Relaxed structures from a DFT study of these cases:
- Mo(CO)6 adsorbed on a full inhibitor layer of trimethoxy(phenyl)silane (bound by SiPh(OMe)3 + H* → SiC8H11O2* + CH4O; 2.1 per nm²) on amorphous SiO2 with 4.1 OH per nm²
- the reaction [C8H11O2Si]* + Mo(CO)6 → [C8H11O2Si]Mo(CO)5* + CO at a full inhibitor layer of trimethoxy(phenyl)silane (bound by SiPh(OMe)3 + H* → SiC8H11O2* + CH4O; 2.1 per nm²) on amorphous SiO2 with 4.1 OH per nm²
- the reaction Mo(CO)6 → Mo(CO)5* + CO at a full inhibitor layer of trimethoxy(phenyl)silane (bound by SiPh(OMe)3 + H* → SiC8H11O2* + CH4O; 2.1 per nm²) on amorphous SiO2 with 4.1 OH per nm²
- Mo(CO)6 adsorbed on a full inhibitor layer of trimethoxy(phenyl)silane (bound by SiPh(OMe)3 + H* → SiC8H11O2* + CH4O; 2.1 per nm²), less one molecule per cell, on amorphous SiO2 with 4.1 OH per nm²
- the reaction Mo(CO)6 → Mo(CO)5* + CO at a full inhibitor layer of trimethoxy(phenyl)silane (bound by SiPh(OMe)3 + H* → SiC8H11O2* + CH4O; 2.1 per nm²), less one molecule per cell, on amorphous SiO2 with 4.1 OH per nm²
- the reaction [C8H11O2Si]* + Mo(CO)6 → [C8H11O2Si]Mo(CO)5* + CO at a full inhibitor layer of trimethoxy(phenyl)silane (bound by SiPh(OMe)3 + H* → SiC8H11O2* + CH4O; 2.1 per nm²), less one molecule per cell, on amorphous SiO2 with 4.1 OH per nm²

They can include metastable forms and reference structures, such as a clean host or a free molecule. Learned potentials proposed many of the starting structures, and made any amorphous part.

A slab (C16H32O64Si31), relaxed in r2SCAN+rVV10 with the first 34 atoms held:
143
Lattice="12.0481 0 0 -0.1842 12.0409 0 0 0 30" pbc="T T F"
H 6.495 8.504 6
H 1.397 2.37 6.221
H 5.891 4.253 6.189
H 11.44 11.547 6.236
O 0.269 11.591 6.618
O 0.771 2.226 6.933
O 8.161 3.645 7.092
H 10.633 4.226 7.212
Si 6.606 3.958 7.436
Si 6.571 8.685 7.449
Si 0.771 0.764 7.654
O 7.192 10.182 7.744
H 2.94 4.14 7.884
Si 9.444 3.98 8.027
O 5.941 2.668 8.148
O 7.549 7.546 8.092
O 5.076 8.57 8.086
O 2.237 0.405 8.21
O 6.488 5.182 8.481
O 9.145 0.083 8.704
O 11.695 0.874 8.784
O 9.067 5.368 8.81
O 3.884 10.753 8.875
O 9.703 2.679 8.951
Si 7.654 6.183 8.968
Si 7.948 10.878 9.001
Si 3.326 0.06 9.346
Si 10.2 1.178 9.301
Si 4.285 9.267 9.312
O 8.806 9.659 9.647
O 2.968 8.441 9.835
O 6.863 11.426 10.101
O 5.329 9.28 10.562
O 2.308 11.819 10.685
Si 3.008 4.288 9.333
O 2.983 5.881 9.492
O 4.474 1.165 9.663
Si 5.368 2.516 9.671
O 4.385 3.748 9.993
O 1.801 3.559 10.137
O 7.31 6.461 10.519
Si 2.841 7.03 10.587
O 6.541 2.631 10.812
O 10.333 1.072 10.9
Si 9.202 9.478 11.212
O 1.401 6.826 11.309
O 10.686 10.013 11.462
O 11.734 3.239 11.557
O 4.134 7.037 11.581
Si 1.303 3.303 11.661
O 9.016 7.967 11.729
Si 7.095 11.479 11.707
Si 10.478 2.305 11.938
O 9.063 3.151 11.856
Si 4.971 8.404 11.925
O 7.955 0.85 12.048
Si 7.6 2.416 12.027
Si 7.666 7.094 11.956
Si 2.012 0.29 12.139
O 8.171 10.351 12.103
O 1.978 1.925 12.225
O 0.322 11.822 12.35
O 6.414 7.978 12.513
O 1.699 4.586 12.598
O 5.852 11.317 12.722
Si 1.179 6.125 12.763
Si 11.435 10.589 12.774
O 3.977 9.263 12.861
H 4.608 5.038 13.03
O 7.98 5.959 13.041
O 0.29 9.341 13.265
O 2.757 11.63 13.267
O 10.752 1.769 13.42
O 11.728 6.115 13.392
O 7.114 2.766 13.533
H 9.301 3.883 13.689
O 1.952 7.173 13.754
O 10.355 11.185 13.843
Si 3.377 10.291 13.96
C 4.5 4.849 14.099
H 3.462 4.597 14.315
Si 1.162 8.494 14.336
H 7.944 10.26 14.331
H 5.139 4.005 14.368
Si 5.958 11.298 14.382
Si 10.312 0.636 14.501
Si 8.586 5.754 14.53
O 9.333 4.315 14.552
O 8.768 0.989 14.831
O 4.85 6.035 14.813
O 6.211 0.769 14.921
Si 7.402 1.864 14.9
Si 11.298 6.547 14.924
O 9.719 6.867 14.903
O 2.277 9.521 14.88
O 7.155 10.34 14.877
O 4.563 10.726 14.943
H 3.012 2.385 15.165
H 1.498 1.48 15.41
O 0.085 7.882 15.382
O 1.382 3.537 15.63
O 7.44 5.891 15.636
O 11.242 0.659 15.805
C 2.105 2.314 15.766
O 11.661 5.412 15.994
Si 5.885 6.047 16.06
O 7.4 2.734 16.234
H 11.269 1.501 16.31
H 6.735 3.416 16.464
Si 0.34 4.163 16.705
H 3.465 7.562 16.659
H 2.388 2.128 16.807
H 3.614 4.433 16.828
O 5.683 4.669 16.952
C 5.592 7.603 16.989
O 11.314 2.982 17.083
C 4.288 8.093 17.128
H 9.453 3.87 17.35
H 7.664 7.98 17.445
C 4.425 4.36 17.556
C 6.643 8.325 17.566
H 1.131 6.843 17.704
C 4.038 9.267 17.824
C 10.157 3.243 17.894
H 4.476 3.339 17.932
H 3.026 9.649 17.895
H 9.678 2.288 18.102
C 1.124 4.763 18.27
C 6.395 9.501 18.261
H 4.223 5.04 18.385
C 5.093 9.97 18.394
C 1.405 6.121 18.467
H 7.22 10.062 18.685
H 10.453 3.719 18.832
H 4.904 10.896 18.925
H 1.248 2.805 19.167
C 1.474 3.861 19.283
C 2.026 6.56 19.63
H 2.246 7.613 19.761
C 2.094 4.297 20.448
C 2.372 5.649 20.62
H 2.358 3.586 21.221
H 2.857 5.991 21.526

A slab (C22H32MoO70Si31), relaxed in r2SCAN+rVV10 with the first 34 atoms held:
156
Lattice="12.0481 0 0 -0.1842 12.0409 0 0 0 30" pbc="T T F"
H 6.495 8.504 6
H 1.397 2.37 6.221
H 5.891 4.253 6.189
H 11.44 11.547 6.236
O 0.269 11.591 6.618
O 0.771 2.226 6.933
O 8.161 3.645 7.092
H 10.633 4.226 7.212
Si 6.606 3.958 7.436
Si 6.571 8.685 7.449
Si 0.771 0.764 7.654
O 7.192 10.182 7.744
H 2.94 4.14 7.884
Si 9.444 3.98 8.027
O 5.941 2.668 8.148
O 7.549 7.546 8.092
O 5.076 8.57 8.086
O 2.237 0.405 8.21
O 6.488 5.182 8.481
O 9.145 0.083 8.704
O 11.695 0.874 8.784
O 9.067 5.368 8.81
O 3.884 10.753 8.875
O 9.703 2.679 8.951
Si 7.654 6.183 8.968
Si 7.948 10.878 9.001
Si 3.326 0.06 9.346
Si 10.2 1.178 9.301
Si 4.285 9.267 9.312
O 8.806 9.659 9.647
O 2.968 8.441 9.835
O 6.863 11.426 10.101
O 5.329 9.28 10.562
O 2.308 11.819 10.685
Si 3.018 4.289 9.333
O 3.002 5.883 9.482
O 4.474 1.163 9.661
Si 5.37 2.511 9.667
O 4.393 3.746 9.994
O 1.812 3.565 10.141
O 7.32 6.443 10.53
Si 2.839 7.027 10.58
O 6.558 2.614 10.788
O 10.345 1.084 10.899
Si 9.184 9.47 11.218
O 1.395 6.813 11.288
O 10.666 10.003 11.484
O 11.742 3.263 11.551
O 4.125 7.04 11.584
Si 1.313 3.311 11.666
O 9.001 7.96 11.743
Si 7.089 11.492 11.705
Si 10.49 2.323 11.929
O 9.068 3.162 11.851
Si 4.962 8.408 11.922
O 7.988 0.847 12.037
Si 7.611 2.41 12.005
Si 7.655 7.083 11.973
Si 1.994 0.286 12.135
O 8.136 10.334 12.101
O 1.968 1.921 12.223
O 0.302 11.822 12.333
O 6.396 7.964 12.518
O 1.723 4.59 12.603
Si 1.175 6.124 12.749
O 5.832 11.383 12.711
Si 11.411 10.601 12.789
O 3.982 9.274 12.86
O 7.945 5.975 13.101
O 0.266 9.367 13.313
O 2.722 11.617 13.269
O 10.762 1.799 13.414
O 11.716 6.115 13.359
O 7.083 2.756 13.493
H 4.717 5.6 13.49
H 9.313 3.855 13.689
O 1.941 7.183 13.732
O 10.318 11.218 13.831
Si 3.365 10.291 13.963
H 7.891 10.224 14.192
Si 1.15 8.487 14.351
Si 5.949 11.323 14.373
Si 10.319 0.671 14.5
C 4.591 5.259 14.518
O 9.254 4.239 14.574
Si 8.573 5.713 14.57
H 5.245 4.398 14.685
H 3.554 4.956 14.669
O 7.156 10.353 14.799
O 8.787 1.066 14.853
Si 7.388 1.894 14.878
Si 11.316 6.496 14.918
O 9.728 6.797 14.93
O 2.286 9.498 14.89
O 4.549 10.758 14.931
O 6.234 0.773 14.966
H 3.252 2.489 15.13
O 4.89 6.339 15.41
O 0.081 7.838 15.383
H 1.795 1.548 15.524
O 1.6 3.612 15.592
O 7.463 5.721 15.738
O 11.296 0.667 15.767
C 2.38 2.433 15.783
O 11.712 5.301 15.899
H 7.525 3.738 16.134
H 11.471 1.514 16.238
O 7.192 2.834 16.168
Si 6.128 6.363 16.452
Si 0.536 4.188 16.68
H 2.721 2.337 16.819
H 4.008 4.621 16.936
H 8.569 7.998 17.01
O 11.663 2.9 17.114
C 6.412 8.059 17.079
H 4.302 8.49 17.222
H 1.655 6.858 17.254
C 7.697 8.578 17.287
H 9.664 3.367 17.41
C 5.308 8.857 17.405
C 0.95 10.719 17.43
H 5.175 3.38 17.488
O 1.721 11.536 17.535
C 4.74 4.357 17.698
O 5.797 5.344 17.732
C 7.872 9.842 17.829
C 5.484 10.126 17.939
C 10.507 2.947 17.96
H 8.873 10.229 17.98
C 1.797 6.25 18.143
H 10.268 1.925 18.25
C 1.316 4.934 18.173
O 9.879 6.131 18.227
C 6.766 10.617 18.161
H 4.621 10.738 18.172
C 8.854 5.809 18.638
H 6.903 11.606 18.58
H 4.252 4.362 18.67
H 10.701 3.545 18.852
C 2.445 6.797 19.242
H 2.813 7.816 19.206
O 7.756 2.101 19.251
C 7.54 3.228 19.289
C 1.495 4.188 19.345
H 1.13 3.166 19.396
Mo 7.179 5.206 19.619
C 6.746 7.14 20.182
C 2.612 6.04 20.398
C 2.132 4.737 20.451
O 6.522 8.175 20.61
C 5.734 4.582 20.926
C 8.37 5.071 21.16
H 3.111 6.468 21.259
H 2.26 4.15 21.352
O 5.062 4.207 21.775
O 9.091 4.988 22.056

A slab (C21H32MoO69Si31), relaxed in r2SCAN+rVV10 with the first 34 atoms held:
154
Lattice="12.0481 0 0 -0.1842 12.0409 0 0 0 30" pbc="T T F"
H 6.495 8.504 6
H 1.397 2.37 6.221
H 5.891 4.253 6.189
H 11.44 11.547 6.236
O 0.269 11.591 6.618
O 0.771 2.226 6.933
O 8.161 3.645 7.092
H 10.633 4.226 7.212
Si 6.606 3.958 7.436
Si 6.571 8.685 7.449
Si 0.771 0.764 7.654
O 7.192 10.182 7.744
H 2.94 4.14 7.884
Si 9.444 3.98 8.027
O 5.941 2.668 8.148
O 7.549 7.546 8.092
O 5.076 8.57 8.086
O 2.237 0.405 8.21
O 6.488 5.182 8.481
O 9.145 0.083 8.704
O 11.695 0.874 8.784
O 9.067 5.368 8.81
O 3.884 10.753 8.875
O 9.703 2.679 8.951
Si 7.654 6.183 8.968
Si 7.948 10.878 9.001
Si 3.326 0.06 9.346
Si 10.2 1.178 9.301
Si 4.285 9.267 9.312
O 8.806 9.659 9.647
O 2.968 8.441 9.835
O 6.863 11.426 10.101
O 5.329 9.28 10.562
O 2.308 11.819 10.685
Si 3.017 4.289 9.334
O 2.999 5.883 9.484
O 4.474 1.164 9.661
Si 5.369 2.512 9.667
O 4.392 3.747 9.994
O 1.812 3.565 10.142
O 7.321 6.443 10.531
Si 2.839 7.027 10.582
O 6.558 2.616 10.787
O 10.345 1.083 10.899
Si 9.186 9.47 11.217
O 1.396 6.815 11.292
O 10.669 10.002 11.479
O 11.743 3.262 11.553
O 4.125 7.041 11.585
Si 1.313 3.31 11.667
O 9.002 7.961 11.743
Si 7.09 11.491 11.705
Si 10.491 2.321 11.93
O 9.07 3.162 11.851
Si 4.962 8.409 11.923
O 7.987 0.848 12.035
Si 7.612 2.41 12.003
Si 7.656 7.084 11.973
Si 1.996 0.286 12.136
O 8.14 10.336 12.101
O 1.968 1.921 12.223
O 0.304 11.82 12.335
O 6.397 7.965 12.517
O 1.722 4.591 12.603
O 5.835 11.38 12.712
Si 1.176 6.125 12.753
Si 11.413 10.598 12.786
O 3.981 9.274 12.862
O 7.947 5.977 13.102
O 0.266 9.362 13.309
O 2.727 11.619 13.268
O 10.763 1.796 13.414
O 11.718 6.115 13.366
O 7.084 2.757 13.492
H 4.732 5.575 13.473
H 9.315 3.857 13.684
O 1.942 7.182 13.736
O 10.318 11.214 13.826
Si 3.365 10.291 13.965
H 7.903 10.236 14.208
Si 1.152 8.489 14.351
Si 5.95 11.321 14.374
Si 10.318 0.666 14.498
C 4.596 5.234 14.499
O 9.262 4.241 14.569
H 3.557 4.933 14.641
Si 8.577 5.713 14.569
H 5.246 4.372 14.673
O 8.784 1.059 14.844
O 7.156 10.352 14.805
Si 7.389 1.892 14.874
Si 11.318 6.5 14.924
O 9.728 6.799 14.935
O 2.284 9.502 14.891
O 4.551 10.755 14.932
O 6.231 0.773 14.964
H 3.206 2.454 15.085
O 4.888 6.313 15.395
O 0.082 7.844 15.387
H 1.76 1.531 15.555
O 1.583 3.6 15.586
O 7.466 5.715 15.737
O 11.287 0.657 15.769
C 2.36 2.418 15.773
O 11.714 5.309 15.909
H 7.529 3.737 16.129
H 11.458 1.501 16.244
O 7.199 2.831 16.166
Si 6.12 6.34 16.444
Si 0.527 4.18 16.68
H 2.743 2.345 16.796
H 4.001 4.594 16.914
H 8.543 7.995 17.024
O 11.644 2.898 17.108
C 6.386 8.035 17.082
H 4.271 8.443 17.217
H 1.657 6.841 17.28
C 7.664 8.565 17.3
H 9.648 3.362 17.418
C 5.272 8.819 17.408
H 5.169 3.35 17.455
C 4.732 4.324 17.674
O 5.789 5.312 17.717
C 7.823 9.827 17.853
C 10.496 2.946 17.963
C 5.432 10.085 17.953
H 8.819 10.224 18.013
C 1.317 4.907 18.176
C 1.802 6.222 18.16
C 6.708 10.587 18.185
H 4.561 10.685 18.189
H 10.262 1.925 18.26
O 9.858 6.126 18.252
H 4.244 4.321 18.646
H 6.833 11.574 18.614
C 8.832 5.797 18.653
H 10.695 3.549 18.851
O 7.755 2.076 19.242
H 2.831 7.77 19.238
C 7.537 3.202 19.284
C 1.502 4.145 19.337
C 2.46 6.752 19.263
H 1.134 3.124 19.377
Mo 7.152 5.176 19.618
C 6.688 7.101 20.184
C 2.149 4.677 20.445
C 2.634 5.979 20.406
O 6.44 8.13 20.615
C 5.716 4.519 20.915
C 8.326 5.063 21.174
H 2.284 4.077 21.336
H 3.142 6.394 21.268
O 5.054 4.124 21.764
O 9.031 4.992 22.084
